Relaxed structures from a DFT study of Cd on B's site at the coherent twin boundary on (111) in BAs (F-43m); a rotation twin

They can include metastable forms, forms that only their symmetry keeps from distorting, and reference structures, such as a clean host or a free molecule. Many lattices were held, and may come from another functional. Learned potentials proposed many of the starting structures, and made any amorphous part.

A periodic cell with the fault and a point defect at one site (144 As, 143 B and 1 Cd atoms, charge -1), relaxed in r2SCAN:
288
Lattice="10.1538 -5.8623 0 0 11.7246 0 0 0 33.2042" pbc="T T T"
As 5.063 -2.923 2.022
As 8.458 -2.932 2.037
As 0 0 2.049
As 3.385 0.004 2.037
As 6.769 0 2.043
As 1.695 2.93 2.037
As 5.091 2.94 2.022
As 8.464 2.929 2.037
As 0 5.847 2.022
As 3.384 5.863 2.043
As 6.768 5.866 2.037
As 1.69 8.791 2.037
B 6.746 -3.894 2.697
B 1.694 -0.978 2.738
B 5.073 -0.974 2.728
B 8.461 -0.981 2.728
B 0 1.956 2.738
B 3.408 1.968 2.697
B 6.773 1.956 2.728
B 1.693 4.881 2.728
B 5.08 4.889 2.728
B 8.46 4.885 2.738
B 0 7.79 2.697
B 3.38 7.818 2.728
As 6.741 -3.891 4.754
As 1.693 -0.977 4.813
As 5.073 -0.971 4.804
As 8.459 -0.983 4.804
As 0 1.955 4.813
As 3.414 1.971 4.754
As 6.776 1.956 4.804
As 1.695 4.88 4.804
As 5.081 4.891 4.804
As 8.462 4.886 4.813
As 0 7.784 4.754
As 3.378 7.818 4.804
B 8.409 -4.854 5.444
B 1.746 1.009 5.444
B 0 9.71 5.444
B 3.384 -1.953 5.5
B 6.76 -1.949 5.492
B 5.086 0.984 5.492
B 8.462 0.967 5.492
B 0 3.908 5.5
B 3.395 3.914 5.492
B 6.771 3.909 5.5
B 1.692 6.83 5.492
B 5.068 6.846 5.492
As 8.209 -4.739 7.47
As 1.945 1.124 7.469
As 0 9.48 7.47
As 3.373 -1.946 7.576
As 6.733 -1.913 7.576
As 8.445 0.925 7.575
As 5.131 0.99 7.575
As 0.001 3.895 7.576
As 3.422 3.95 7.575
As 6.782 3.916 7.576
As 1.709 6.788 7.576
As 5.023 6.852 7.575
B 5.063 -2.922 8.262
B 8.401 -2.874 8.255
Cd 0 0.001 8.304
B 3.465 0.025 8.255
B 6.77 0.001 8.265
B 5.092 2.94 8.262
B 8.443 2.851 8.255
B 1.754 2.989 8.255
B 0 5.847 8.262
B 3.385 5.863 8.265
B 6.69 5.887 8.255
B 1.712 8.713 8.255
As 5.075 -2.929 10.362
As 8.456 -2.938 10.363
As 3.382 0.011 10.363
As 6.77 0.001 10.366
As 1.7 2.924 10.363
As 5.081 2.934 10.362
As 8.472 2.93 10.363
As 0.001 5.86 10.362
As 3.386 5.863 10.366
As 6.773 5.873 10.363
As 1.683 8.792 10.363
As 0.001 0.001 10.703
B 8.433 -4.868 11.147
B 3.381 -1.951 11.054
B 6.77 -1.955 11.065
B 1.722 0.994 11.147
B 5.076 0.979 11.065
B 8.464 0.978 11.066
B 0.001 3.905 11.054
B 3.385 3.907 11.065
B 6.774 3.911 11.054
B 1.691 6.841 11.065
B 5.079 6.841 11.066
B 0.001 9.738 11.147
As 3.383 -1.952 13.131
As 6.765 -1.953 13.14
As 5.08 0.982 13.14
As 8.465 0.974 13.14
As 0.001 3.906 13.131
As 3.39 3.909 13.14
As 6.772 3.911 13.131
As 1.691 6.836 13.14
As 5.075 6.845 13.14
As 8.427 -4.864 13.19
As 1.728 0.998 13.19
As 0.001 9.731 13.19
B 1.696 -0.978 13.841
B 5.075 -0.973 13.827
B 8.461 -0.98 13.827
B 0 1.959 13.841
B 6.773 1.956 13.827
B 1.694 4.883 13.827
B 5.08 4.889 13.827
B 8.458 4.884 13.842
B 3.382 7.818 13.827
B 6.748 -3.895 13.868
B 3.407 1.968 13.868
B 0.001 7.792 13.868
As 6.756 -3.9 15.924
As 1.696 -0.978 15.909
As 5.075 -0.975 15.902
As 8.462 -0.979 15.902
As 0 1.958 15.909
As 3.398 1.963 15.924
As 6.771 1.956 15.902
As 1.692 4.884 15.902
As 5.079 4.887 15.902
As 8.459 4.884 15.909
As 0 7.801 15.924
As 3.383 7.818 15.901
B 5.068 -2.926 16.606
B 8.459 -2.929 16.6
B 0 0 16.595
B 3.387 0.002 16.6
B 6.769 0.001 16.591
B 1.695 2.933 16.6
B 5.086 2.937 16.606
B 8.462 2.928 16.6
B 0 5.853 16.606
B 3.385 5.863 16.591
B 6.767 5.865 16.6
B 1.692 8.791 16.6
As 5.071 -2.928 18.671
As 8.461 -2.93 18.668
As 0 0 18.665
As 3.385 0 18.668
As 6.769 0 18.663
As 1.692 2.932 18.668
As 5.082 2.934 18.671
As 8.46 2.93 18.668
As 0 5.856 18.671
As 3.384 5.862 18.663
As 6.768 5.863 18.668
As 1.692 8.793 18.668
B 8.461 -4.885 19.356
B 3.382 -1.953 19.362
B 6.767 -1.953 19.357
B 1.692 0.977 19.356
B 5.078 0.978 19.357
B 8.461 0.975 19.357
B -0.001 3.906 19.362
B 3.385 3.909 19.357
B 6.771 3.91 19.362
B 1.692 6.838 19.357
B 5.075 6.84 19.357
B -0.001 9.77 19.356
As 8.461 -4.886 21.426
As 3.383 -1.954 21.429
As 6.768 -1.954 21.426
As 1.691 0.977 21.426
As 5.077 0.977 21.426
As 8.46 0.976 21.426
As -0.001 3.906 21.429
As 3.384 3.909 21.426
As 6.77 3.909 21.429
As 1.692 6.838 21.426
As 5.075 6.839 21.426
As -0.001 9.77 21.426
B 6.768 -3.908 22.115
B 10.153 -3.909 22.117
B 1.691 -0.977 22.117
B 5.076 -0.977 22.116
B 8.46 -0.978 22.116
B 3.384 1.954 22.115
B 6.769 1.954 22.116
B 10.153 1.953 22.115
B 1.691 4.885 22.116
B 5.076 4.885 22.116
B 8.461 4.885 22.117
B 3.383 7.816 22.116
As 6.768 -3.909 24.183
As 1.691 -0.977 24.184
As 5.076 -0.978 24.184
As 8.46 -0.978 24.184
As -0.001 1.953 24.184
As 3.384 1.954 24.183
As 6.768 1.953 24.184
As 1.691 4.885 24.184
As 5.076 4.885 24.184
As 8.461 4.885 24.184
As -0.001 7.816 24.183
As 3.384 7.816 24.184
B 8.46 -2.932 24.874
B 3.383 0 24.874
B 6.768 -0.001 24.874
B 10.153 0 24.874
B 1.691 2.93 24.874
B 5.076 2.93 24.874
B 8.461 2.931 24.874
B 3.383 5.862 24.874
B 6.768 5.862 24.874
B 10.153 5.862 24.874
B 1.691 8.793 24.874
B 5.076 8.793 24.874
As 8.46 -2.932 26.965
As 3.383 0 26.965
As 6.768 -0.001 26.964
As 10.153 0 26.965
As 1.691 2.931 26.965
As 5.076 2.93 26.965
As 8.46 2.931 26.965
As 3.383 5.862 26.964
As 6.768 5.862 26.965
As 10.153 5.862 26.963
As 1.691 8.793 26.965
As 5.076 8.793 26.965
B 6.768 -3.909 27.66
B 1.69 -0.977 27.658
B 5.076 -0.977 27.658
B 8.46 -0.977 27.659
B -0.001 1.953 27.658
B 3.383 1.954 27.66
B 6.768 1.954 27.659
B 1.692 4.885 27.658
B 5.076 4.885 27.658
B 8.461 4.885 27.658
B -0.001 7.816 27.66
B 3.384 7.816 27.658
As 6.768 -3.909 29.726
As 1.69 -0.977 29.723
As 5.076 -0.977 29.724
As 8.461 -0.978 29.724
As -0.001 1.952 29.723
As 3.384 1.954 29.726
As 6.769 1.954 29.724
As 1.692 4.885 29.724
As 5.076 4.885 29.724
As 8.462 4.886 29.723
As -0.001 7.816 29.726
As 3.383 7.816 29.724
B 8.461 -4.886 30.414
B 3.382 -1.953 30.409
B 6.768 -1.954 30.414
B 1.691 0.976 30.414
B 5.077 0.977 30.414
B 8.46 0.977 30.414
B -0.001 3.905 30.409
B 3.384 3.909 30.413
B 6.771 3.909 30.409
B 1.692 6.839 30.414
B 5.076 6.839 30.414
B -0.001 9.771 30.414
As 8.462 -4.886 32.485
As 3.38 -1.952 32.475
As 6.767 -1.954 32.483
As 1.691 0.977 32.485
As 5.077 0.978 32.483
As 8.461 0.976 32.483
As -0.001 3.904 32.475
As 3.385 3.909 32.483
As 6.773 3.911 32.475
As 1.692 6.838 32.483
As 5.075 6.84 32.483
As -0.001 9.771 32.485
B 5.068 -2.926 33.162
B 8.462 -2.931 33.171
B 0 0 33.179
B 3.384 0 33.171
B 6.769 0 33.174
B 1.691 2.931 33.171
B 5.085 2.936 33.162
B 8.461 2.932 33.171
B 0 5.852 33.162
B 3.384 5.862 33.174
B 6.769 5.862 33.171
B 1.692 8.794 33.171

A periodic cell with the fault and a point defect at one site (144 As, 143 B and 1 Cd atoms, charge -1), relaxed in r2SCAN:
288
Lattice="10.1538 -5.8623 0 0 11.7246 0 0 0 33.2042" pbc="T T T"
As 8.461 -2.931 2.043
As 0 0 2.047
As 3.383 0 2.047
As 6.767 0.001 2.039
As 10.152 -0.002 2.039
As 1.692 2.93 2.047
As 5.077 2.931 2.043
As 8.463 2.931 2.039
As 3.385 5.86 2.039
As 6.77 5.864 2.039
As 1.692 8.793 2.043
As 5.075 8.793 2.039
B 6.765 -3.906 2.727
B 1.692 -0.977 2.737
B 5.077 -0.978 2.73
B 8.457 -0.975 2.726
B -0.001 1.954 2.737
B 3.384 1.954 2.737
B 6.772 1.957 2.726
B 1.692 4.886 2.73
B 5.081 4.887 2.726
B 8.461 4.885 2.731
B 0 7.812 2.727
B 3.384 7.812 2.726
As 6.763 -3.905 4.794
As 10.153 -3.908 4.809
As 1.692 -0.978 4.809
As 5.078 -0.978 4.8
As 8.455 -0.974 4.794
As 3.385 1.954 4.81
As 6.774 1.958 4.794
As 1.692 4.886 4.8
As 5.083 4.888 4.794
As 8.46 4.884 4.8
As 0 7.81 4.794
As 3.383 7.81 4.794
B 6.768 -1.954 5.493
B 10.143 -1.946 5.479
B 1.692 0.977 5.514
B 5.089 0.982 5.479
B 8.461 0.977 5.487
B 3.395 3.917 5.479
B 6.77 3.909 5.493
B 10.152 3.895 5.479
B 1.692 6.838 5.494
B 5.077 6.839 5.487
B 8.449 6.844 5.479
B 3.386 9.757 5.479
As 10.143 -1.937 7.541
As 5.096 0.977 7.541
As 3.394 3.925 7.541
As 10.144 3.891 7.541
As 8.442 6.839 7.541
As 3.394 9.753 7.541
As 6.771 -1.956 7.57
As 1.692 0.977 7.593
As 8.461 0.977 7.561
As 6.766 3.906 7.57
As 1.692 6.842 7.57
As 5.076 6.839 7.561
B 3.435 -0.029 8.204
B 1.692 2.99 8.204
B 10.103 5.833 8.204
B 8.466 -2.934 8.251
B 6.78 -0.001 8.262
B 10.148 0.01 8.262
B 5.071 2.928 8.251
B 8.455 2.921 8.262
B 3.39 5.873 8.262
B 6.757 5.861 8.262
B 1.692 8.799 8.251
B 5.083 8.783 8.262
As 3.65 -0.153 10.242
As 1.692 3.238 10.242
As 9.889 5.709 10.242
As 8.472 -2.938 10.351
As 6.825 -0.007 10.366
As 10.131 0.052 10.366
As 5.065 2.924 10.351
As 8.427 2.886 10.366
As 3.407 5.914 10.366
As 6.713 5.856 10.366
As 5.11 8.748 10.366
As 1.692 8.806 10.351
B 6.782 -1.962 11.048
B 10.13 -1.878 11.041
B 5.154 0.958 11.041
B 10.098 3.85 11.041
B 6.755 3.9 11.049
B 3.407 3.985 11.041
B 8.383 6.82 11.041
B 1.692 6.854 11.048
B 3.439 9.712 11.041
Cd 1.692 0.977 11.068
B 8.461 0.977 11.064
B 5.076 6.839 11.064
As 6.775 -1.958 13.126
As 3.386 -1.95 13.127
As 5.074 0.973 13.127
As 8.461 0.977 13.136
As 0.004 3.907 13.127
As 3.379 3.908 13.127
As 6.762 3.904 13.126
As 10.151 3.913 13.127
As 1.692 6.847 13.126
As 5.077 6.839 13.136
As 8.464 6.835 13.127
As 1.692 0.977 13.461
B 6.774 -3.912 13.825
B 5.081 -0.98 13.82
B 8.466 -0.98 13.825
B 6.764 1.951 13.825
B 1.692 4.89 13.82
B 5.071 4.883 13.825
B 8.457 4.883 13.82
B -0.001 7.822 13.825
B 3.384 7.822 13.825
B 10.124 -3.891 13.902
B 3.414 1.971 13.902
B 1.692 10.713 13.902
As 6.768 -3.905 15.904
As 10.117 -3.887 15.949
As 5.078 -0.978 15.897
As 8.458 -0.978 15.904
As 3.42 1.975 15.949
As 6.769 1.957 15.904
As 1.692 4.887 15.897
As 5.079 4.885 15.904
As 8.46 4.885 15.897
As 0.001 7.814 15.904
As 3.382 7.814 15.904
As 1.692 10.706 15.949
B 8.439 -2.919 16.632
B 3.388 -0.003 16.601
B 6.768 0.002 16.592
B 10.152 -0.002 16.592
B 1.692 2.936 16.601
B 5.098 2.943 16.632
B 8.463 2.931 16.592
B 3.385 5.861 16.592
B 6.769 5.864 16.592
B 10.149 5.86 16.601
B 1.691 8.769 16.632
B 5.074 8.793 16.592
As 5.075 -2.931 18.666
As 8.448 -2.924 18.688
As 3.387 -0.002 18.67
As 6.768 0.001 18.666
As 1.692 2.935 18.67
As 5.089 2.939 18.688
As 8.462 2.932 18.666
As -0.001 5.861 18.666
As 3.384 5.861 18.666
As 6.769 5.863 18.666
As 10.15 5.861 18.67
As 1.692 8.779 18.688
B 8.458 -4.884 19.363
B 10.151 -1.953 19.363
B 6.76 -1.95 19.37
B 1.692 0.977 19.356
B 5.079 0.978 19.363
B 8.461 0.977 19.357
B 3.386 3.91 19.363
B 6.777 3.913 19.371
B 1.691 6.83 19.37
B 5.076 6.839 19.357
B -0.001 9.768 19.363
B 3.384 9.768 19.363
As 8.46 -4.885 21.431
As 3.385 -1.954 21.431
As 6.764 -1.951 21.435
As 1.692 0.977 21.427
As 5.077 0.977 21.431
As 8.461 0.977 21.428
As -0.001 3.909 21.431
As 3.384 3.909 21.431
As 6.774 3.911 21.436
As 10.153 3.908 21.431
As 1.692 6.834 21.435
As 5.076 6.84 21.428
B 6.767 -3.907 22.121
B 1.692 -0.977 22.119
B 5.074 -0.976 22.125
B 8.46 -0.976 22.121
B -0.001 1.954 22.119
B 3.384 1.954 22.119
B 6.769 1.955 22.121
B 1.692 4.883 22.125
B 5.077 4.886 22.121
B 8.463 4.887 22.125
B -0.001 7.815 22.121
B 3.384 7.815 22.121
As 6.768 -3.907 24.188
As 1.692 -0.976 24.188
As 5.075 -0.976 24.19
As 8.461 -0.976 24.188
As 0 1.955 24.188
As 3.384 1.955 24.188
As 6.77 1.955 24.188
As 1.692 4.884 24.19
As 5.077 4.886 24.188
As 8.463 4.887 24.19
As 0 7.816 24.188
As 3.385 7.816 24.188
B 5.076 -2.93 24.88
B 8.461 -2.931 24.879
B 0 0.001 24.88
B 3.383 0.001 24.88
B 6.768 0.001 24.88
B 1.692 2.931 24.88
B 5.077 2.932 24.879
B 8.462 2.932 24.88
B 0 5.862 24.88
B 3.384 5.862 24.88
B 6.769 5.863 24.88
B 1.692 8.794 24.879
As 5.077 -2.931 26.97
As 8.462 -2.931 26.97
As 0.001 0.001 26.97
As 3.384 0.001 26.97
As 6.769 0.001 26.97
As 1.692 2.931 26.97
As 5.077 2.932 26.97
As 8.462 2.932 26.97
As 0 5.863 26.97
As 3.385 5.863 26.97
As 6.769 5.863 26.97
As 1.692 8.794 26.97
B 6.769 -3.907 27.665
B 1.692 -0.976 27.665
B 5.077 -0.976 27.665
B 8.462 -0.976 27.665
B 0 1.955 27.665
B 3.385 1.955 27.665
B 6.77 1.955 27.665
B 1.693 4.886 27.665
B 5.077 4.886 27.665
B 8.462 4.886 27.665
B 0 7.817 27.665
B 3.385 7.817 27.665
As 6.769 -3.908 29.73
As 1.692 -0.977 29.731
As 5.076 -0.977 29.731
As 8.461 -0.977 29.73
As 0 1.954 29.731
As 3.384 1.954 29.73
As 6.769 1.954 29.73
As 1.692 4.885 29.731
As 5.076 4.885 29.73
As 8.461 4.886 29.731
As 0 7.817 29.73
As 3.384 7.817 29.73
B 8.462 -4.885 30.419
B 3.384 -1.953 30.419
B 6.769 -1.954 30.419
B 1.692 0.978 30.42
B 5.076 0.978 30.419
B 8.461 0.977 30.419
B 0 3.908 30.419
B 3.384 3.908 30.419
B 6.769 3.909 30.419
B 1.692 6.84 30.419
B 5.077 6.84 30.419
B 0 9.771 30.419
As 8.462 -4.885 32.488
As 3.384 -1.953 32.488
As 6.768 -1.954 32.488
As 1.692 0.977 32.49
As 5.075 0.977 32.488
As 8.461 0.977 32.487
As 0 3.908 32.488
As 3.384 3.907 32.488
As 6.769 3.909 32.488
As 1.692 6.839 32.488
As 5.077 6.839 32.487
As 0 9.771 32.488
B 5.076 -2.931 33.175
B 8.461 -2.931 33.177
B 0 0 33.18
B 3.384 0 33.18
B 6.768 0.001 33.175
B 1.692 2.931 33.18
B 5.077 2.931 33.177
B 8.462 2.932 33.175
B 0 5.861 33.175
B 3.385 5.861 33.175
B 6.77 5.863 33.175
B 1.692 8.794 33.177

A periodic cell with the fault and a point defect at one site (144 As, 143 B and 1 Cd atoms, charge -1), relaxed in r2SCAN:
288
Lattice="10.1538 -5.8623 0 0 11.7246 0 0 0 33.2042" pbc="T T T"
As 8.43 -2.913 1.986
As 3.385 -0.001 2.048
As 6.765 0.005 2.041
As 10.15 -0.006 2.041
As 1.692 2.932 2.048
As 5.107 2.949 1.986
As 8.467 2.932 2.041
As 3.387 5.856 2.041
As 6.772 5.867 2.041
As 10.153 5.862 2.048
As 1.692 8.757 1.986
As 5.07 8.794 2.041
B 6.761 -3.902 2.729
B 10.096 -3.875 2.675
B 5.076 -0.977 2.735
B 8.452 -0.973 2.729
B 3.441 1.987 2.675
B 6.777 1.96 2.729
B 1.692 4.885 2.735
B 5.086 4.889 2.729
B 8.462 4.886 2.735
B 0.001 7.806 2.729
B 3.383 7.806 2.729
B 1.692 10.682 2.675
As 9.89 -3.756 4.699
As 3.647 2.106 4.699
As 1.692 10.443 4.699
As 5.066 -0.971 4.812
As 8.426 -0.937 4.816
As 10.136 1.904 4.816
As 6.821 1.965 4.816
As 1.692 4.874 4.813
As 5.112 4.925 4.816
As 8.471 4.891 4.812
As 3.401 7.766 4.816
As 6.716 7.827 4.815
B 6.756 -1.947 5.502
B 10.098 -1.896 5.493
Cd 1.692 0.977 5.477
B 5.155 0.997 5.493
B 8.461 0.977 5.501
B 10.132 3.83 5.493
B 6.782 3.916 5.502
B 3.441 3.966 5.493
B 1.692 6.824 5.502
B 5.077 6.839 5.501
B 8.383 6.859 5.493
B 3.407 9.693 5.493
As 8.466 -4.88 7.582
As 6.762 -1.95 7.581
As 10.151 -1.961 7.582
As 5.072 0.983 7.582
As 8.461 0.977 7.578
As 3.387 3.901 7.582
As 6.776 3.912 7.581
As 1.692 6.832 7.581
As 5.077 6.839 7.578
As 0.007 9.772 7.582
As 3.377 9.772 7.582
As 1.692 0.977 7.867
B 8.456 -2.928 8.278
B 6.765 0.006 8.275
B 10.151 -0.006 8.275
B 5.082 2.934 8.278
B 8.469 2.932 8.275
B 3.388 5.856 8.275
B 6.773 5.868 8.275
B 1.692 8.788 8.278
B 5.07 8.794 8.275
B 3.406 -0.012 8.352
B 1.692 2.955 8.352
B 10.133 5.85 8.352
As 5.078 -2.933 10.374
As 8.464 -2.932 10.377
As 3.413 -0.016 10.426
As 6.772 0 10.374
As 5.075 2.93 10.377
As 8.461 2.929 10.374
As 1.693 2.964 10.426
As 10.126 5.846 10.426
As -0.001 5.865 10.374
As 3.387 5.865 10.374
As 6.767 5.863 10.374
As 1.693 8.796 10.377
B 6.771 -1.955 11.071
B 10.146 -1.943 11.095
B 1.693 0.977 11.085
B 5.091 0.979 11.095
B 8.462 0.977 11.071
B 3.394 3.919 11.095
B 6.768 3.907 11.071
B 10.149 3.895 11.095
B 1.693 6.841 11.071
B 5.077 6.839 11.071
B 8.448 6.841 11.095
B 3.39 9.758 11.095
As 6.769 -1.954 13.142
As 1.693 0.977 13.148
As 8.462 0.977 13.142
As 6.77 3.909 13.142
As 1.693 6.839 13.142
As 5.077 6.839 13.142
As 8.454 -4.881 13.154
As 10.147 -1.949 13.154
As 5.085 0.981 13.154
As 3.392 3.913 13.154
As 0 9.762 13.154
As 3.386 9.762 13.154
B 6.765 -3.906 13.84
B 10.152 -3.907 13.837
B 5.078 -0.978 13.836
B 8.457 -0.974 13.84
B 3.387 1.955 13.837
B 6.774 1.957 13.84
B 1.693 4.886 13.836
B 5.082 4.888 13.84
B 8.461 4.885 13.836
B 0 7.811 13.84
B 3.385 7.811 13.84
B 1.693 10.745 13.837
As 6.767 -3.907 15.907
As 1.693 -0.978 15.905
As 5.078 -0.978 15.905
As 8.459 -0.976 15.907
As 0 1.954 15.905
As 3.386 1.954 15.905
As 6.772 1.955 15.907
As 1.693 4.886 15.905
As 5.08 4.887 15.907
As 8.461 4.885 15.905
As 0 7.813 15.907
As 3.385 7.813 15.907
B 5.076 -2.931 16.597
B 8.46 -2.931 16.595
B 0 -0.001 16.594
B 3.385 -0.001 16.594
B 6.769 0 16.597
B 1.693 2.931 16.594
B 5.079 2.931 16.595
B 8.463 2.931 16.597
B 0 5.861 16.597
B 3.385 5.861 16.597
B 6.77 5.863 16.597
B 1.693 8.791 16.595
As 5.077 -2.931 18.665
As 8.462 -2.932 18.664
As 0 -0.001 18.663
As 3.385 -0.001 18.663
As 6.769 0 18.665
As 1.693 2.931 18.663
As 5.077 2.931 18.664
As 8.462 2.931 18.665
As 0 5.861 18.665
As 3.385 5.861 18.665
As 6.77 5.862 18.665
As 1.693 8.793 18.664
B 8.462 -4.886 19.354
B 3.384 -1.955 19.354
B 6.769 -1.955 19.354
B 1.692 0.976 19.353
B 5.077 0.977 19.354
B 8.462 0.976 19.354
B 0 3.907 19.354
B 3.385 3.907 19.354
B 6.769 3.908 19.354
B 1.692 6.839 19.354
B 5.077 6.839 19.354
B 0 9.77 19.354
As 8.462 -4.886 21.422
As 3.385 -1.955 21.422
As 6.769 -1.955 21.422
As 1.692 0.976 21.422
As 5.077 0.976 21.422
As 8.462 0.976 21.423
As 0 3.907 21.422
As 3.385 3.907 21.422
As 6.77 3.908 21.422
As 1.692 6.839 21.422
As 5.077 6.839 21.423
As 0 9.77 21.422
B 6.769 -3.909 22.112
B 1.692 -0.978 22.111
B 5.077 -0.978 22.112
B 8.462 -0.978 22.111
B 0 1.953 22.111
B 3.385 1.953 22.111
B 6.769 1.953 22.111
B 1.692 4.884 22.112
B 5.077 4.884 22.111
B 8.461 4.884 22.112
B 0 7.816 22.112
B 3.384 7.816 22.112
As 6.769 -3.909 24.179
As 1.692 -0.978 24.178
As 5.077 -0.978 24.179
As 8.462 -0.978 24.179
As 0 1.953 24.178
As 3.385 1.953 24.178
As 6.769 1.953 24.179
As 1.692 4.884 24.179
As 5.077 4.884 24.179
As 8.462 4.885 24.179
As 0 7.816 24.179
As 3.384 7.816 24.179
B 8.462 -2.932 24.87
B 0 0 24.868
B 3.384 0 24.868
B 6.769 -0.001 24.869
B 1.692 2.93 24.868
B 5.076 2.93 24.87
B 8.461 2.93 24.869
B -0.001 5.862 24.869
B 3.384 5.862 24.869
B 6.769 5.862 24.869
B 1.692 8.793 24.87
B 5.077 8.792 24.869
As 5.076 -2.932 26.959
As 8.461 -2.932 26.961
As 0.001 0 26.958
As 3.383 0 26.958
As 6.769 0 26.959
As 1.692 2.929 26.958
As 5.076 2.931 26.961
As 8.461 2.931 26.959
As -0.001 5.862 26.959
As 3.384 5.862 26.959
As 6.769 5.862 26.959
As 1.692 8.793 26.961
B 5.074 -0.976 27.648
B 1.692 4.882 27.649
B 8.464 4.886 27.649
B 6.768 -3.909 27.654
B 1.692 -0.977 27.655
B 8.461 -0.977 27.654
B 0 1.954 27.655
B 3.384 1.954 27.655
B 6.769 1.954 27.654
B 5.077 4.886 27.654
B -0.001 7.816 27.654
B 3.385 7.816 27.654
As 6.767 -3.907 29.72
As 1.692 -0.977 29.722
As 5.072 -0.975 29.712
As 8.459 -0.977 29.72
As 0 1.953 29.722
As 3.384 1.954 29.722
As 6.77 1.955 29.72
As 1.692 4.88 29.712
As 5.078 4.886 29.72
As 8.465 4.887 29.712
As 0 7.814 29.72
As 3.384 7.814 29.72
B 8.461 -4.886 30.407
B 3.385 -1.954 30.407
B 6.76 -1.949 30.398
B 1.692 0.977 30.415
B 5.077 0.976 30.407
B 8.461 0.977 30.411
B 0 3.908 30.407
B 3.384 3.908 30.407
B 6.778 3.913 30.398
B 1.692 6.828 30.398
B 5.077 6.839 30.411
B -0.001 9.77 30.407
As 8.46 -4.882 32.477
As 10.15 -1.955 32.477
As 6.753 -1.946 32.462
As 1.692 0.977 32.489
As 5.078 0.98 32.477
As 8.461 0.977 32.483
As 3.388 3.907 32.477
As 6.784 3.917 32.462
As 1.692 6.822 32.462
As 5.076 6.839 32.483
As 0.002 9.768 32.477
As 3.382 9.768 32.477
B 8.436 -2.917 33.135
B 5.102 2.946 33.135
B 1.692 8.764 33.135
B 3.386 -0.001 33.177
B 6.766 0.003 33.169
B 10.152 -0.005 33.169
B 1.692 2.933 33.177
B 8.465 2.932 33.169
B 3.385 5.858 33.169
B 6.772 5.865 33.169
B 10.152 5.861 33.177
B 5.072 8.795 33.169
